Relaxed point defects in NbS3ClSe2W2 (Pm)

Each is one defect in a periodic cell, named by the atoms that it adds and removes. Nearby atoms may have rearranged, and its site needn't be the most stable one. Unless it was free, the lattice is the bulk crystal's, which may come from another functional.

W in place of one Nb atom (Cl24Nb23S72Se48W49, charge +1), relaxed in r2SCAN+rVV10:
216
Lattice="11.233 -9.7358 -0.0034 11.233 9.7358 -0.0034 -1.8777 0 19.2079" pbc="T T T"
Nb 8.426 -1.621 -0.004
Nb 11.235 -0.001 -0.004
Nb 8.425 1.622 -0.004
Nb 14.045 1.622 -0.005
Nb 11.235 3.246 -0.005
S 12.225 -8.113 1.553
S 9.377 -6.493 1.575
S 6.557 -4.864 1.577
S 12.175 -4.874 1.582
S 14.978 -3.259 1.574
S 3.746 -3.232 1.577
S 9.364 -3.244 1.579
S 6.547 -1.613 1.576
S 12.172 -1.626 1.58
S 17.79 -1.627 1.574
S 3.721 0.045 1.556
S 9.361 0 1.582
S 14.981 -0.004 1.577
S 20.61 0.002 1.571
S 6.549 1.622 1.585
S 12.172 1.622 1.58
S 17.793 1.622 1.574
S 3.721 3.198 1.556
S 9.361 3.245 1.581
S 14.982 3.248 1.577
S 6.546 4.858 1.576
S 12.173 4.871 1.579
S 9.364 6.489 1.579
S 12.175 8.118 1.582
Se 11.236 -6.488 4.75
Se 8.426 -4.865 4.748
Se 14.043 -4.865 4.748
Se 11.236 -3.242 4.749
Se 16.852 -3.242 4.747
Se 8.426 -1.62 4.748
Se 14.043 -1.62 4.746
Se 19.659 -1.619 4.745
Se 11.236 0.003 4.748
Se 16.852 0.003 4.747
Se 8.427 1.626 4.748
Se 14.043 1.626 4.746
Se 19.659 1.626 4.745
Se 11.236 3.249 4.748
Se 16.852 3.248 4.747
Se 8.426 4.871 4.748
Se 14.043 4.871 4.746
Se 11.236 6.494 4.749
Se 5.619 -3.243 4.751
Se 2.811 -1.619 4.751
Se 0.003 0.004 4.753
Se 5.619 0.003 4.752
Se 2.81 1.626 4.754
Se 5.619 3.249 4.752
W 12.172 -8.111 6.445
W 9.362 -6.488 6.442
W 6.556 -4.866 6.444
W 12.172 -4.865 6.443
W 3.746 -3.243 6.444
W 9.362 -3.243 6.441
W 14.979 -3.243 6.44
W 6.556 -1.621 6.445
W 12.172 -1.62 6.442
W 17.789 -1.62 6.441
W 3.746 0.002 6.445
W 9.362 0.002 6.441
W 14.979 0.003 6.44
W 20.595 0.003 6.438
W 6.555 1.625 6.445
W 12.172 1.625 6.442
W 17.788 1.625 6.441
W 3.746 3.248 6.446
W 9.362 3.248 6.441
W 14.979 3.248 6.439
W 6.556 4.871 6.444
W 12.172 4.871 6.443
W 9.362 6.493 6.441
W 12.172 8.116 6.443
S 11.233 -6.487 7.965
S 8.43 -4.865 7.968
S 14.046 -4.865 7.967
S 5.617 -3.243 7.966
S 11.233 -3.243 7.964
S 16.85 -3.242 7.963
S 2.813 -1.621 7.97
S 8.431 -1.62 7.968
S 14.047 -1.62 7.966
S 19.663 -1.62 7.964
S 0 0.002 7.968
S 5.617 0.002 7.966
S 11.233 0.003 7.964
S 16.85 0.003 7.962
S 2.814 1.625 7.971
S 8.43 1.625 7.968
S 14.047 1.625 7.966
S 19.663 1.625 7.964
S 5.617 3.248 7.966
S 11.233 3.248 7.964
S 16.85 3.248 7.962
S 8.43 4.871 7.968
S 14.047 4.87 7.966
S 11.233 6.493 7.964
Se 6.548 -4.87 11.01
Se 12.164 -4.87 11.009
Se 0.932 -1.625 11.012
Se 6.548 -1.625 11.011
Se 12.165 -1.625 11.008
Se 17.781 -1.625 11.007
Se 0.932 1.62 11.012
Se 6.548 1.62 11.011
Se 12.164 1.62 11.008
Se 17.781 1.62 11.007
Se 6.548 4.866 11.011
Se 12.164 4.866 11.008
S 9.36 -6.492 11.203
S 3.744 -3.247 11.204
S 9.36 -3.247 11.203
S 14.977 -3.247 11.201
S 3.744 -0.002 11.205
S 9.36 -0.002 11.203
S 14.976 -0.002 11.201
S 20.593 -0.002 11.2
S 3.744 3.243 11.205
S 9.359 3.243 11.203
S 14.976 3.243 11.2
S 9.36 6.489 11.203
W 8.422 -8.115 12.717
W 11.232 -6.492 12.716
W 8.422 -4.87 12.717
W 14.038 -4.869 12.715
W 5.615 -3.247 12.718
W 11.232 -3.247 12.716
W 16.848 -3.247 12.715
W 2.805 -1.625 12.718
W 8.422 -1.624 12.717
W 14.038 -1.624 12.715
W -0.001 -0.002 12.719
W 5.615 -0.002 12.719
W 11.232 -0.002 12.715
W 16.848 -0.002 12.714
W 2.805 1.621 12.719
W 8.422 1.621 12.717
W 14.038 1.621 12.714
W 5.615 3.243 12.719
W 11.231 3.243 12.716
W 16.848 3.243 12.714
W 8.422 4.866 12.717
W 14.038 4.866 12.715
W 11.232 6.489 12.716
W 8.422 8.111 12.718
S 6.553 -4.87 14.229
S 12.17 -4.87 14.228
S 0.937 -1.625 14.231
S 6.553 -1.625 14.229
S 12.169 -1.625 14.227
S 17.786 -1.624 14.226
S 0.936 1.621 14.23
S 6.553 1.621 14.229
S 12.169 1.621 14.227
S 17.785 1.621 14.225
S 6.553 4.866 14.229
S 12.169 4.865 14.227
Se 9.357 -6.494 14.416
Se 3.74 -3.248 14.417
Se 9.357 -3.247 14.416
Se 14.973 -3.247 14.414
Se 3.739 -0.003 14.418
Se 9.357 -0.002 14.416
Se 14.973 -0.002 14.414
Se 20.59 -0.001 14.413
Se 3.739 3.244 14.418
Se 9.357 3.243 14.416
Se 14.973 3.243 14.414
Se 9.357 6.488 14.417
Cl 10.345 -8.114 17.514
Cl 7.493 -6.494 17.488
Cl 13.075 -6.533 17.507
Cl 4.682 -4.867 17.495
Cl 10.298 -4.871 17.491
Cl 13.097 -3.257 17.486
Cl 7.482 -3.245 17.49
Cl 4.674 -1.616 17.494
Cl 10.297 -1.625 17.496
Cl 15.915 -1.626 17.492
Cl 1.843 0.041 17.51
Cl 7.481 0 17.491
Cl 13.099 -0.003 17.489
Cl 18.725 0.002 17.485
Cl 4.679 1.622 17.493
Cl 10.296 1.622 17.496
Cl 15.917 1.622 17.493
Cl 7.481 3.244 17.491
Cl 13.1 3.247 17.489
Cl 4.673 4.86 17.494
Cl 10.297 4.869 17.495
Cl 7.482 6.489 17.49
Cl 13.098 6.501 17.486
Cl 10.298 8.114 17.491
Nb 9.369 -6.495 19.198
Nb 6.555 -4.868 19.203
Nb 12.165 -4.88 19.199
Nb 14.973 -3.251 19.197
Nb 3.74 -3.241 19.2
Nb 9.359 -3.249 19.201
Nb 0.932 -1.612 19.202
Nb 12.167 -1.628 19.202
Nb 17.787 -1.624 19.199
Nb -1.864 0.003 19.201
Nb 3.733 0.007 19.2
Nb 14.976 -0.002 19.199
W 0.934 1.622 19.198
Nb 17.789 1.622 19.198
Nb 3.733 3.237 19.2
Nb 14.976 3.246 19.199
Nb 6.548 4.865 19.203
Nb 12.168 4.872 19.201
Nb 9.359 6.492 19.2

S in place of one Cl atom (Cl23Nb24S73Se48W48, charge -1), relaxed in r2SCAN+rVV10:
216
Lattice="11.233 -9.7358 -0.0034 11.233 9.7358 -0.0034 -1.8777 0 19.2079" pbc="T T T"
Nb 11.237 -9.721 0
Nb 11.238 -6.508 0
Nb 8.419 -4.869 0.016
Nb 14.04 -4.865 0.016
Nb 5.612 -3.248 0.016
Nb 11.229 -3.245 0.014
Nb 16.845 -3.244 0.013
Nb 2.806 -1.628 0.019
Nb 8.421 -1.624 0.016
Nb 14.038 -1.622 0.015
Nb 19.652 -1.624 0.013
Nb 5.613 -0.003 0.014
Nb 11.228 -0.001 0.014
Nb 16.842 0 0.013
Nb 2.785 1.621 0.003
Nb 8.422 1.622 0.015
Nb 14.036 1.622 0.016
Nb 19.649 1.622 0.015
Nb 5.613 3.246 0.014
Nb 11.228 3.244 0.014
Nb 16.842 3.243 0.013
Nb 8.421 4.867 0.016
Nb 14.037 4.865 0.015
Nb 11.228 6.487 0.013
S 12.165 -8.114 1.615
S 9.353 -6.495 1.594
S 6.547 -4.871 1.602
S 12.169 -4.867 1.593
S 3.742 -3.25 1.604
S 9.357 -3.247 1.599
S 14.975 -3.242 1.601
S 6.549 -1.625 1.601
S 12.165 -1.622 1.6
S 17.78 -1.622 1.599
S 3.74 -0.007 1.595
S 9.357 -0.001 1.6
S 14.972 0.001 1.601
S 20.586 0.002 1.59
S 6.549 1.622 1.597
S 12.164 1.622 1.6
S 17.777 1.622 1.6
S 3.74 3.249 1.595
S 9.357 3.244 1.6
S 14.972 3.243 1.601
S 6.548 4.869 1.6
S 12.165 4.865 1.6
S 9.357 6.49 1.598
S 12.169 8.11 1.592
Se 11.236 -6.488 4.748
Se 8.427 -4.865 4.748
Se 14.043 -4.865 4.746
Se 11.236 -3.243 4.749
Se 16.852 -3.243 4.748
Se 2.81 -1.619 4.749
Se 8.427 -1.62 4.749
Se 14.043 -1.62 4.747
Se 19.66 -1.62 4.745
Se 11.236 0.003 4.75
Se 16.853 0.003 4.748
Se 2.81 1.625 4.749
Se 8.426 1.626 4.749
Se 14.043 1.626 4.748
Se 19.66 1.626 4.744
Se 11.236 3.248 4.75
Se 16.853 3.248 4.748
Se 8.426 4.871 4.748
Se 14.043 4.871 4.747
Se 11.236 6.494 4.749
Se 5.62 -3.242 4.751
Se 0.003 0.003 4.751
Se 5.619 0.003 4.751
Se 5.619 3.248 4.75
W 12.172 -8.111 6.445
W 9.362 -6.488 6.444
W 6.556 -4.865 6.447
W 12.172 -4.866 6.445
W 3.746 -3.242 6.446
W 9.362 -3.243 6.444
W 14.979 -3.244 6.443
W 6.556 -1.62 6.448
W 12.172 -1.62 6.446
W 17.789 -1.621 6.444
W 3.746 0.002 6.446
W 9.362 0.002 6.445
W 14.979 0.002 6.444
W 20.595 0.002 6.441
W 6.556 1.625 6.448
W 12.172 1.625 6.446
W 17.789 1.625 6.444
W 3.745 3.247 6.446
W 9.362 3.248 6.445
W 14.979 3.248 6.444
W 6.556 4.87 6.447
W 12.172 4.871 6.446
W 9.362 6.493 6.444
W 12.172 8.116 6.445
S 11.233 -6.488 7.967
S 8.431 -4.866 7.971
S 14.047 -4.866 7.969
S 5.617 -3.243 7.969
S 11.233 -3.243 7.967
S 16.85 -3.243 7.965
S 2.814 -1.62 7.972
S 8.431 -1.62 7.971
S 14.047 -1.621 7.969
S 19.664 -1.62 7.967
S 0.001 0.003 7.97
S 5.617 0.002 7.969
S 11.233 0.002 7.968
S 16.851 0.002 7.965
S 2.813 1.625 7.972
S 8.43 1.625 7.971
S 14.047 1.625 7.969
S 19.664 1.625 7.967
S 5.617 3.248 7.969
S 11.233 3.248 7.967
S 16.85 3.248 7.966
S 8.43 4.87 7.971
S 14.047 4.871 7.969
S 11.233 6.494 7.967
Se 6.55 -4.871 11.014
Se 12.164 -4.872 11.013
Se 0.931 -1.624 11.017
Se 6.549 -1.626 11.014
Se 12.165 -1.626 11.012
Se 17.782 -1.624 11.011
Se 0.931 1.62 11.017
Se 6.549 1.62 11.013
Se 12.166 1.62 11.012
Se 17.784 1.62 11.013
Se 6.549 4.866 11.014
Se 12.165 4.866 11.012
S 9.361 -6.495 11.209
S 3.744 -3.248 11.208
S 9.361 -3.249 11.207
S 14.977 -3.248 11.205
S 3.744 -0.003 11.208
S 9.361 -0.003 11.205
S 14.978 -0.002 11.205
S 20.595 -0.001 11.205
S 3.744 3.243 11.208
S 9.361 3.243 11.206
S 14.978 3.243 11.205
S 9.361 6.489 11.207
W 8.425 -8.116 12.726
W 11.231 -6.494 12.723
W 8.424 -4.872 12.721
W 14.039 -4.87 12.719
W 5.616 -3.248 12.721
W 11.232 -3.248 12.72
W 16.849 -3.247 12.718
W 2.806 -1.625 12.722
W 8.423 -1.626 12.72
W 14.039 -1.625 12.719
W -0.001 -0.001 12.727
W 5.616 -0.003 12.72
W 11.233 -0.002 12.719
W 16.85 -0.002 12.719
W 2.805 1.62 12.722
W 8.423 1.62 12.719
W 14.039 1.62 12.719
W 5.616 3.243 12.72
W 11.233 3.243 12.719
W 16.85 3.243 12.719
W 8.423 4.866 12.72
W 14.039 4.865 12.719
W 11.233 6.488 12.72
W 8.424 8.113 12.721
S 6.555 -4.871 14.234
S 12.17 -4.87 14.233
S 0.937 -1.625 14.236
S 6.554 -1.625 14.233
S 12.17 -1.625 14.231
S 17.788 -1.625 14.23
S 0.938 1.62 14.238
S 6.554 1.62 14.232
S 12.17 1.62 14.231
S 17.787 1.62 14.232
S 6.554 4.866 14.233
S 12.17 4.865 14.231
Se 9.359 -6.493 14.429
Se 3.741 -3.248 14.423
Se 9.358 -3.249 14.422
Se 14.974 -3.248 14.42
Se 3.741 -0.002 14.423
Se 9.358 -0.003 14.421
Se 14.974 -0.003 14.42
Se 20.592 -0.002 14.426
Se 3.741 3.242 14.423
Se 9.358 3.243 14.421
Se 14.974 3.243 14.42
Se 9.358 6.489 14.422
Cl 7.468 -6.488 17.507
Cl 13.098 -6.487 17.504
Cl 4.671 -4.87 17.512
Cl 10.29 -4.861 17.51
Cl 7.475 -3.247 17.506
Cl 13.093 -3.242 17.505
Cl 4.675 -1.627 17.51
Cl 10.289 -1.621 17.51
Cl 15.904 -1.623 17.508
Cl 1.864 -0.007 17.508
Cl 7.476 -0.001 17.505
Cl 13.089 0 17.504
Cl 18.7 -0.005 17.503
Cl 4.675 1.622 17.51
Cl 10.289 1.621 17.51
Cl 15.902 1.622 17.509
Cl 7.475 3.244 17.504
Cl 13.09 3.242 17.504
Cl 4.674 4.869 17.511
Cl 10.29 4.864 17.508
Cl 7.474 6.489 17.505
Cl 13.092 6.486 17.505
Cl 10.29 8.104 17.51
S 10.288 -8.114 17.594
